Relaxed surfaces of HgN30Y26La4 (I4/mmm)

Miller indices refer to the conventional cell with roughly a = 3.5 Å, c = 156.1 Å. A slab's termination, or an adsorbate's site, needn't be the most stable one. Unless it was free, the lattice is the bulk crystal's, which may come from another functional.

A (001) slab (2 Hg, 8 La, 60 N and 52 Y atoms), relaxed in r2SCAN:
122
Lattice="3.4843 0 0 0 6.9685 0 0 0 93.6497" pbc="T T F"
Hg 0 0 7.914
La 1.742 1.738 10.815
La 1.742 5.228 10.815
N 0 3.482 11.087
N 0 6.966 11.122
N 1.742 1.744 13.406
Y 0 3.483 13.419
N 1.742 5.223 13.406
Y 0 6.968 13.427
N 0 0 15.871
Y 1.742 1.742 15.855
N 0 3.484 15.867
Y 1.742 5.225 15.855
Y 0 0 18.294
N 1.742 1.743 18.298
Y 0 3.484 18.294
N 1.742 5.226 18.298
N 0 0 20.739
Y 1.742 1.742 20.734
N 0 3.484 20.739
Y 1.742 5.226 20.734
Y 0 0 23.174
N 1.742 1.742 23.177
Y 0 3.484 23.174
N 1.742 5.226 23.177
N 0 0 25.617
Y 1.742 1.742 25.614
N 0 3.484 25.617
Y 1.742 5.226 25.614
Y 0 0 28.055
N 1.742 1.742 28.057
Y 0 3.484 28.055
N 1.742 5.226 28.057
N 0 0 30.497
Y 1.742 1.742 30.495
N 0 3.484 30.497
Y 1.742 5.226 30.495
Y 0 0 32.935
N 1.742 1.742 32.936
Y 0 3.484 32.935
N 1.742 5.226 32.936
N 0 0 35.376
Y 1.742 1.742 35.375
N 0 3.484 35.376
Y 1.742 5.226 35.375
Y 0 0 37.815
N 1.742 1.742 37.816
Y 0 3.484 37.815
N 1.742 5.226 37.816
N 0 0 40.252
Y 1.742 1.742 40.254
N 0 3.484 40.252
Y 1.742 5.226 40.254
Y 0 0 42.686
N 1.742 1.742 42.701
Y 0 3.484 42.686
N 1.742 5.226 42.701
N 0 0 45.07
N 0 3.484 45.07
La 1.742 1.742 45.286
La 1.742 5.226 45.286
La 0 0 48.363
La 0 3.484 48.363
N 1.742 1.742 48.58
N 1.742 5.227 48.58
N 0 0 50.949
N 0 3.484 50.949
Y 1.742 1.742 50.963
Y 1.742 5.227 50.963
Y 0 0 53.395
N 1.742 1.742 53.397
Y 0 3.485 53.395
N 1.742 5.227 53.397
N 0 0 55.834
Y 1.742 1.742 55.835
N 0 3.485 55.834
Y 1.742 5.227 55.835
Y 0 0 58.274
N 1.742 1.742 58.274
Y 0 3.485 58.274
N 1.742 5.227 58.274
N 0 0 60.713
Y 1.742 1.742 60.714
N 0 3.485 60.713
Y 1.742 5.227 60.714
Y 0 0 63.155
N 1.742 1.742 63.153
Y 0 3.485 63.155
N 1.742 5.227 63.153
N 0 0 65.593
Y 1.742 1.742 65.595
N 0 3.484 65.593
Y 1.742 5.227 65.595
Y 0 0 68.035
N 1.742 1.742 68.033
Y 0 3.484 68.035
N 1.742 5.227 68.033
N 0 0 70.472
Y 1.742 1.742 70.476
N 0 3.484 70.472
Y 1.742 5.227 70.476
Y 0 0 72.915
N 1.742 1.742 72.911
Y 0 3.484 72.916
N 1.742 5.226 72.911
N 0 -0.001 75.352
Y 1.742 1.742 75.355
N 0 3.485 75.352
Y 1.742 5.227 75.355
Y 0 0 77.794
N 1.742 1.742 77.778
Y 0 3.485 77.794
N 1.742 5.227 77.782
Y 1.742 1.743 80.223
N 0 3.488 80.244
Y 1.742 5.227 80.231
N 0 6.967 80.243
N 1.742 1.744 82.527
N 1.742 5.228 82.563
La 0 0.004 82.835
La 0 3.483 82.835
Hg 1.742 1.742 85.736

A (001) slab (1 Hg, 4 La, 30 N and 26 Y atoms), relaxed in r2SCAN with the first 54 atoms held:
61
Lattice="3.4843 0 0 0 3.4843 0 0 0 90.726" pbc="T T F"
Y 0 0 13.402
N 1.742 1.742 13.431
Y 1.742 1.742 15.838
N 0 0 15.886
Y 0 0 18.284
N 1.742 1.742 18.316
Y 1.742 1.742 20.728
N 0 0 20.756
Y 0 0 23.171
N 1.742 1.742 23.193
N 0 0 25.631
Y 1.742 1.742 25.613
Y 0 0 28.055
N 1.742 1.742 28.069
N 0 0 30.507
Y 1.742 1.742 30.497
Y 0 0 32.938
N 1.742 1.742 32.945
N 0 0 35.383
Y 1.742 1.742 35.379
Y 0 0 37.819
N 1.742 1.742 37.823
N 0 0 40.258
Y 1.742 1.742 40.259
Y 0 0 42.69
N 1.742 1.742 42.706
N 0 0 45.074
La 1.742 1.742 45.289
La 0 0 48.36
N 1.742 1.742 48.576
N 0 0 50.944
Y 1.742 1.742 50.959
Y 0 0 53.391
N 1.742 1.742 53.392
N 0 0 55.827
Y 1.742 1.742 55.83
Y 0 0 58.271
N 1.742 1.742 58.266
N 0 0 60.705
Y 1.742 1.742 60.712
N 1.742 1.742 63.143
Y 0 0 63.153
N 0 0 65.581
Y 1.742 1.742 65.594
Y 0 0 68.037
N 1.742 1.742 68.019
N 0 0 70.457
Y 1.742 1.742 70.479
Y 0 0 72.922
N 1.742 1.742 72.894
N 0 0 75.333
Y 1.742 1.742 75.366
Y 0 0 77.811
N 1.742 1.742 77.763
Hg 0 0 7.814
La 1.742 1.742 10.761
N 0 0 11.103
N 0 0 80.25
Y 1.742 1.742 80.231
N 1.742 1.742 82.553
La 0 0 82.82

A (114) slab (5 Hg, 20 La, 150 N and 130 Y atoms), relaxed in r2SCAN with the first 110 atoms held:
305
Lattice="4.9275 0 0 2.4638 78.1652 0 0 0 27.8375" pbc="T T F"
N 2.464 24.764 11.766
Y 4.928 24.758 11.766
Y 2.464 64.817 11.827
N 4.928 64.789 11.825
Y 2.464 27.194 11.919
N 4.928 27.198 11.92
N 2.464 67.224 11.979
Y 4.928 67.256 11.981
N 2.464 29.632 12.073
Y 4.928 29.629 12.073
N 4.928 69.649 12.132
Y 2.464 69.697 12.135
Y 2.464 32.064 12.227
N 4.928 32.063 12.227
N 2.464 72.099 12.287
Y 4.928 72.128 12.289
N 2.464 34.506 12.381
Y 4.928 34.49 12.38
N 4.928 74.42 12.434
N 4.928 36.869 12.531
La 2.464 37.084 12.544
La 2.464 74.781 12.457
Hg 4.928 77.699 12.641
La 4.928 40.149 12.738
La 4.928 2.452 12.825
N 2.464 2.813 12.848
N 2.464 40.364 12.751
Y 2.464 42.743 12.902
N 4.928 42.728 12.901
Y 2.464 5.105 12.993
N 4.928 5.134 12.995
Y 4.928 7.536 13.146
N 2.464 7.584 13.149
N 2.464 45.17 13.055
Y 4.928 45.17 13.055
Y 2.464 47.604 13.209
N 4.928 47.601 13.208
Y 2.464 9.977 13.301
N 4.928 10.009 13.303
N 2.464 50.035 13.362
Y 4.928 50.04 13.362
N 2.464 12.444 13.456
Y 4.928 12.416 13.455
Y 2.464 52.476 13.516
N 4.928 52.469 13.516
Y 2.464 14.854 13.609
N 4.928 14.876 13.61
N 2.464 54.902 13.67
Y 4.928 54.912 13.67
N 2.464 17.309 13.764
Y 4.928 17.292 13.763
Y 2.464 57.349 13.824
N 4.928 57.335 13.823
Y 2.464 19.729 13.917
N 4.928 19.742 13.917
N 2.464 59.768 13.977
Y 4.928 59.786 13.978
N 2.464 22.176 14.071
Y 4.928 22.166 14.07
Y 2.464 62.224 14.132
N 4.928 62.202 14.131
Y 2.464 24.602 14.224
N 4.928 24.609 14.225
N 2.464 64.634 14.284
Y 4.928 64.662 14.286
N 2.464 27.043 14.378
Y 4.928 27.038 14.378
Y 2.464 67.101 14.44
N 4.928 67.069 14.438
Y 2.464 29.474 14.532
N 4.928 29.477 14.532
N 2.464 69.494 14.591
Y 4.928 69.542 14.594
N 2.464 31.908 14.686
Y 4.928 31.908 14.686
N 4.928 71.944 14.746
Y 2.464 71.973 14.748
Y 2.464 34.335 14.839
N 4.928 34.35 14.84
N 2.464 74.265 14.893
La 4.928 74.626 14.915
N 2.464 36.714 14.989
La 4.928 36.929 15.003
Hg 2.464 77.544 15.1
La 2.464 39.994 15.197
N 4.928 40.209 15.21
La 2.464 2.297 15.284
N 4.928 2.658 15.307
N 2.464 42.572 15.359
Y 4.928 42.587 15.36
N 2.464 4.979 15.453
Y 4.928 4.95 15.452
Y 2.464 45.014 15.514
N 4.928 45.015 15.514
Y 2.464 7.381 15.605
N 4.928 7.429 15.608
N 2.464 47.445 15.667
Y 4.928 47.449 15.667
Y 4.928 9.822 15.759
N 2.464 9.854 15.761
Y 2.464 49.884 15.821
N 4.928 49.88 15.821
Y 2.464 12.261 15.913
N 4.928 12.289 15.915
N 2.464 52.314 15.975
Y 4.928 52.32 15.975
N 2.464 14.721 16.069
Y 4.928 14.699 16.067
N 4.928 54.747 16.128
Y 2.464 54.757 16.129
La 4.928 40.913 7.486
La 4.928 3.253 7.671
N 2.464 40.966 7.781
N 2.464 3.335 7.936
N 4.928 43.191 8.048
N 4.928 5.58 8.144
Y 2.464 43.237 8.104
Y 2.464 5.613 8.196
Y 4.928 7.972 8.345
N 2.464 45.604 8.292
Y 4.928 45.594 8.254
N 2.464 7.994 8.386
Y 2.464 47.977 8.407
N 4.928 47.976 8.446
Y 2.464 10.36 8.498
N 4.928 10.375 8.535
Y 4.928 12.769 8.646
N 2.464 50.391 8.596
Y 4.928 50.385 8.554
N 2.464 12.791 8.688
Y 2.464 52.804 8.703
N 4.928 52.805 8.746
Y 2.464 15.188 8.796
N 4.928 15.209 8.838
Y 4.928 17.612 8.947
N 2.464 55.229 8.897
Y 4.928 55.228 8.855
N 2.464 17.634 8.989
Y 2.464 57.656 9.007
N 4.928 57.654 9.049
Y 2.464 20.04 9.099
N 4.928 20.061 9.14
Y 4.928 22.465 9.248
N 2.464 60.081 9.201
Y 4.928 60.085 9.161
N 2.464 22.492 9.291
Y 2.464 62.511 9.313
Y 2.464 24.896 9.398
N 4.928 24.924 9.438
N 4.928 62.512 9.351
Y 4.928 27.327 9.55
N 2.464 64.939 9.498
Y 4.928 64.937 9.462
N 2.464 27.351 9.59
Y 2.464 67.367 9.612
N 4.928 67.372 9.647
Y 2.464 29.754 9.704
N 4.928 29.781 9.741
Y 4.928 32.163 9.849
La 4.928 37.005 9.845
N 2.464 69.763 9.802
Y 4.928 69.775 9.76
La 4.928 74.622 9.835
N 2.464 32.187 9.895
Y 2.464 72.177 9.942
N 4.928 72.224 9.906
Y 2.464 34.571 10.028
N 4.928 34.617 9.999
La 2.464 40.19 10.008
N 4.928 40.506 9.968
N 4.928 3 10.129
N 2.464 36.942 10.097
N 2.464 74.447 10.051
La 2.464 2.641 10.2
Y 4.928 42.871 10.43
N 2.464 42.962 10.411
N 2.464 5.349 10.511
Y 4.928 5.28 10.546
Y 2.464 45.353 10.636
N 4.928 45.364 10.595
Hg 2.464 77.771 10.627
Y 2.464 7.741 10.731
N 4.928 7.769 10.687
N 2.464 47.802 10.768
Y 4.928 47.79 10.786
N 2.464 10.196 10.856
Y 4.928 10.173 10.879
Y 2.464 50.218 10.934
N 4.928 50.221 10.913
Y 2.464 12.601 11.028
N 4.928 12.617 11.003
N 2.464 52.648 11.064
Y 4.928 52.646 11.083
N 2.464 15.045 11.154
Y 4.928 15.029 11.177
Y 2.464 55.075 11.235
N 4.928 55.075 11.214
Y 2.464 17.458 11.326
N 4.928 17.472 11.306
N 2.464 57.504 11.367
Y 4.928 57.506 11.386
N 2.464 19.902 11.456
Y 4.928 19.89 11.478
Y 2.464 59.939 11.539
N 4.928 59.934 11.518
Y 2.464 22.323 11.631
N 4.928 22.333 11.604
N 2.464 62.364 11.666
Y 4.928 62.374 11.694
Y 2.464 17.137 16.202
N 4.928 17.146 16.228
N 2.464 57.179 16.29
Y 4.928 57.188 16.263
N 2.464 19.576 16.375
Y 4.928 19.571 16.355
Y 2.464 59.62 16.415
N 4.928 59.608 16.437
Y 2.464 22.003 16.508
N 4.928 22.004 16.526
N 2.464 62.036 16.587
Y 4.928 62.05 16.566
N 2.464 24.43 16.677
Y 4.928 24.432 16.657
Y 2.464 64.479 16.714
N 4.928 64.464 16.739
Y 2.464 26.86 16.807
N 4.928 26.858 16.828
N 2.464 66.887 16.887
Y 4.928 66.907 16.863
N 2.464 29.276 16.973
Y 4.928 29.288 16.955
Y 2.464 69.339 17.012
Y 2.464 31.725 17.105
N 4.928 31.715 17.146
N 4.928 69.312 17.056
N 2.464 71.734 17.23
Y 4.928 71.796 17.194
Hg 4.928 77.499 17.203
N 2.464 34.116 17.33
Y 4.928 34.207 17.311
La 2.464 74.424 17.51
N 2.464 40.137 17.644
N 4.928 74.071 17.595
N 2.464 2.635 17.692
La 2.464 36.888 17.733
Y 2.464 42.507 17.713
N 4.928 42.462 17.741
Y 2.464 4.901 17.8
N 4.928 4.862 17.838
N 4.928 36.572 17.773
N 2.464 44.892 17.846
La 4.928 2.452 17.921
N 2.464 7.319 17.938
La 4.928 40.073 17.895
Y 4.928 44.914 17.891
Y 4.928 7.3 17.982
Y 2.464 47.324 18.036
N 4.928 47.299 18
Y 2.464 9.708 18.128
N 4.928 9.711 18.095
N 2.464 12.143 18.244
N 2.464 49.728 18.151
Y 4.928 49.75 18.191
Y 4.928 12.135 18.283
Y 2.464 52.179 18.344
N 4.928 52.156 18.304
Y 2.464 14.567 18.434
N 4.928 14.567 18.397
N 2.464 16.998 18.543
N 2.464 54.587 18.456
Y 4.928 54.613 18.497
Y 4.928 16.997 18.584
Y 2.464 57.044 18.647
N 4.928 57.018 18.603
Y 2.464 19.423 18.734
N 4.928 19.426 18.693
N 2.464 21.85 18.844
N 2.464 59.448 18.753
Y 4.928 59.469 18.795
Y 4.928 21.85 18.886
Y 2.464 61.893 18.946
N 4.928 61.874 18.904
Y 2.464 24.275 19.038
N 4.928 24.273 18.995
N 2.464 26.687 19.145
N 2.464 64.293 19.054
Y 4.928 64.313 19.096
Y 4.928 26.693 19.187
Y 2.464 66.724 19.244
N 4.928 66.712 19.207
Y 2.464 29.102 19.334
N 4.928 29.102 19.295
N 2.464 31.474 19.449
N 2.464 69.097 19.357
Y 4.928 69.114 19.399
Y 4.928 31.484 19.487
Y 2.464 71.478 19.549
Y 2.464 33.841 19.637
N 4.928 71.515 19.6
Hg 2.464 77.216 19.554
N 4.928 33.887 19.694
N 2.464 73.759 19.796
N 2.464 36.113 19.96
La 4.928 73.857 20.056
La 4.928 36.165 20.255

A (112) slab (5 Hg, 20 La, 150 N and 130 Y atoms), relaxed in r2SCAN with the first 112 atoms held:
305
Lattice="4.9275 0 0 0 78.0486 0 0 0 27.8603" pbc="T T F"
N 0 45.471 11.721
Y 2.464 45.471 11.721
Y 0 47.909 11.798
N 2.464 47.905 11.798
N 0 50.343 11.875
Y 2.464 50.348 11.875
Y 0 52.787 11.952
N 2.464 52.781 11.952
N 0 55.218 12.029
Y 2.464 55.227 12.029
Y 0 57.668 12.106
N 2.464 57.654 12.106
N 0 60.091 12.183
Y 2.464 60.109 12.183
Y 0 62.55 12.26
N 2.464 62.528 12.26
N 0 64.964 12.337
Y 2.464 64.992 12.338
Y 0 67.434 12.415
N 2.464 67.402 12.414
N 0 69.831 12.49
Y 2.464 69.879 12.492
Y 0 72.313 12.569
N 2.464 72.285 12.568
N 0 74.609 12.641
La 2.464 74.971 12.653
Hg 0 77.893 12.745
La 2.464 2.767 12.837
N 0 3.129 12.849
Y 0 5.424 12.921
N 2.464 5.453 12.922
N 0 7.907 13
Y 2.464 7.859 12.998
Y 0 10.303 13.075
N 2.464 10.335 13.076
Y 2.464 12.746 13.153
N 0 12.774 13.153
Y 0 15.188 13.23
N 2.464 15.21 13.23
N 0 17.646 13.307
Y 2.464 17.629 13.307
Y 0 20.07 13.384
N 2.464 20.083 13.384
N 0 22.52 13.461
Y 2.464 22.51 13.461
Y 0 24.95 13.538
N 2.464 24.957 13.538
N 0 27.394 13.615
Y 2.464 27.39 13.615
Y 0 29.829 13.692
N 2.464 29.832 13.692
N 0 32.266 13.769
Y 2.464 32.267 13.769
Y 0 34.698 13.846
N 2.464 34.713 13.846
N 0 37.08 13.921
La 2.464 37.295 13.928
La 0 40.364 14.025
N 2.464 40.58 14.032
N 0 42.947 14.106
Y 2.464 42.962 14.107
Y 0 45.393 14.184
N 2.464 45.393 14.184
N 0 47.827 14.26
Y 2.464 47.831 14.261
Y 0 50.27 14.338
N 2.464 50.266 14.337
N 0 52.703 14.414
Y 2.464 52.71 14.415
Y 0 55.15 14.492
N 2.464 55.14 14.491
N 0 57.577 14.568
Y 2.464 57.59 14.569
Y 0 60.031 14.646
N 2.464 60.013 14.645
N 0 62.45 14.722
Y 2.464 62.472 14.723
Y 0 64.914 14.8
N 2.464 64.886 14.799
N 0 67.324 14.876
Y 2.464 67.356 14.877
Y 0 69.801 14.954
N 2.464 69.753 14.953
N 0 72.207 15.03
Y 2.464 72.236 15.031
N 2.464 74.531 15.104
La 0 74.893 15.115
Hg 2.464 77.815 15.208
La 0 2.689 15.3
N 2.464 3.051 15.311
Y 2.464 5.346 15.384
N 0 5.375 15.385
Y 0 7.781 15.461
N 2.464 7.829 15.462
Y 2.464 10.226 15.538
N 0 10.258 15.539
Y 0 12.668 15.615
N 2.464 12.696 15.616
N 0 15.132 15.693
Y 2.464 15.11 15.692
Y 0 17.551 15.769
N 2.464 17.569 15.77
N 0 20.005 15.847
Y 2.464 19.992 15.846
Y 0 22.432 15.923
N 2.464 22.442 15.924
N 0 24.879 16.001
Y 2.464 24.872 16
Y 0 27.312 16.078
N 2.464 27.316 16.078
N 0 29.755 16.155
Y 2.464 29.751 16.155
La 2.464 3.374 7.676
N 0 3.479 7.932
N 2.464 5.728 8.058
Y 0 5.767 8.107
Y 2.464 8.135 8.183
N 0 8.151 8.224
Hg 0 0.033 8.283
Y 0 10.53 8.262
N 2.464 10.539 8.298
Y 2.464 12.945 8.334
N 0 12.96 8.376
Y 0 15.369 8.408
N 2.464 15.381 8.45
N 0 17.808 8.525
Y 2.464 17.798 8.483
Y 0 20.229 8.56
N 2.464 20.237 8.601
Y 2.464 22.66 8.637
N 0 22.667 8.678
Y 0 25.091 8.714
La 2.464 37.159 8.669
N 2.464 25.097 8.756
N 0 27.521 8.834
Y 2.464 27.518 8.794
La 0 40.81 8.788
Y 0 29.939 8.874
N 2.464 29.949 8.913
Y 2.464 32.341 8.946
N 0 37.079 8.934
N 0 32.346 8.981
Y 0 34.726 9.015
N 2.464 34.787 8.984
N 2.464 40.884 9.053
N 0 43.172 9.242
Y 2.464 43.218 9.274
Y 0 45.601 9.349
N 2.464 45.606 9.382
Y 2.464 48.009 9.426
N 0 48.002 9.465
Y 0 50.436 9.503
N 2.464 50.432 9.543
N 0 52.86 9.619
Y 2.464 52.867 9.58
Y 0 55.303 9.657
N 2.464 55.294 9.696
Y 2.464 57.739 9.734
N 0 57.729 9.772
Y 0 60.176 9.811
N 2.464 60.165 9.849
N 0 62.601 9.926
Y 2.464 62.613 9.889
Y 0 65.045 9.966
N 2.464 65.031 10.003
Y 2.464 67.475 10.044
La 0 74.732 10.022
N 2.464 3.237 10.142
N 0 67.468 10.077
Y 0 69.885 10.114
La 0 2.889 10.238
N 2.464 69.864 10.158
N 0 72.324 10.181
Y 2.464 72.288 10.22
N 2.464 74.555 10.257
N 0 5.583 10.434
Y 2.464 5.524 10.471
N 2.464 8.01 10.531
Y 0 7.986 10.576
N 0 10.438 10.623
Y 2.464 10.421 10.648
Hg 2.464 77.874 10.641
Y 0 12.853 10.72
N 2.464 12.864 10.695
N 0 15.295 10.77
Y 2.464 15.285 10.793
N 2.464 17.726 10.845
Y 0 17.718 10.868
N 0 20.159 10.921
Y 2.464 20.151 10.944
Y 0 22.586 11.021
N 2.464 22.592 10.998
N 0 25.024 11.077
Y 2.464 25.019 11.099
Y 0 27.453 11.178
N 2.464 27.458 11.155
N 0 29.886 11.235
Y 2.464 29.887 11.258
Y 0 32.329 11.334
N 2.464 32.331 11.301
N 0 34.748 11.34
N 2.464 37.233 11.261
La 0 37.469 11.285
Y 2.464 34.812 11.372
La 2.464 40.35 11.378
N 0 40.587 11.356
Y 0 42.997 11.628
N 2.464 43.059 11.592
Y 0 32.185 16.206
N 2.464 32.184 16.248
Y 2.464 34.662 16.323
N 0 34.597 16.352
N 2.464 37.07 16.592
La 0 37.311 16.575
Y 0 42.848 16.58
N 2.464 42.911 16.611
Y 2.464 45.331 16.616
La 2.464 40.191 16.668
N 0 40.425 16.689
N 0 45.328 16.655
Y 0 47.772 16.694
N 2.464 47.774 16.718
N 0 50.202 16.798
Y 2.464 50.207 16.775
Y 0 52.64 16.854
N 2.464 52.635 16.876
Y 2.464 55.074 16.932
N 0 55.067 16.954
Y 0 57.508 17.009
N 2.464 57.5 17.031
N 0 59.932 17.107
Y 2.464 59.941 17.084
Y 0 62.374 17.159
N 2.464 62.362 17.182
Y 2.464 64.805 17.232
Hg 0 77.804 17.221
N 0 64.793 17.256
Y 0 67.236 17.303
N 2.464 67.217 17.327
N 0 69.647 17.419
Y 2.464 69.672 17.375
Y 0 72.138 17.481
N 2.464 72.071 17.519
N 0 3.1 17.694
Y 0 5.371 17.73
La 2.464 74.788 17.744
N 2.464 5.327 17.769
N 0 7.791 17.795
Y 2.464 7.776 17.837
N 0 74.431 17.825
La 2.464 2.93 17.913
Y 0 10.186 17.909
N 2.464 10.187 17.876
N 0 12.625 17.95
Y 2.464 12.615 17.986
N 2.464 15.055 18.027
Y 0 15.048 18.064
N 0 17.492 18.103
Y 2.464 17.484 18.141
Y 0 19.921 18.218
N 2.464 19.928 18.18
N 0 22.363 18.257
Y 2.464 22.358 18.296
N 2.464 24.797 18.333
Y 0 24.794 18.373
N 0 27.225 18.409
Y 2.464 27.225 18.449
Y 0 29.654 18.524
N 2.464 29.653 18.487
N 0 32.052 18.563
Y 2.464 32.057 18.599
Y 0 34.435 18.671
N 2.464 34.487 18.707
N 0 36.771 18.897
Y 2.464 42.935 18.937
N 2.464 40.582 19.018
N 0 42.871 18.969
Y 0 45.319 19.006
N 2.464 45.313 18.972
N 0 47.711 19.04
Y 2.464 47.72 19.079
N 2.464 50.139 19.118
La 2.464 36.843 19.165
Y 0 50.141 19.159
N 0 52.563 19.196
Y 2.464 52.568 19.238
La 0 40.501 19.285
Y 0 54.999 19.316
N 2.464 54.992 19.274
N 0 57.421 19.351
Y 2.464 57.43 19.393
N 2.464 59.849 19.427
Y 0 59.861 19.469
N 0 62.275 19.503
Y 2.464 62.289 19.544
Y 0 64.712 19.618
N 2.464 64.693 19.576
N 0 67.112 19.653
Y 2.464 67.126 19.69
N 2.464 69.495 19.726
Y 0 69.517 19.767
Y 2.464 71.88 19.842
N 0 71.916 19.892
N 2.464 74.165 20.029
La 0 74.256 20.291
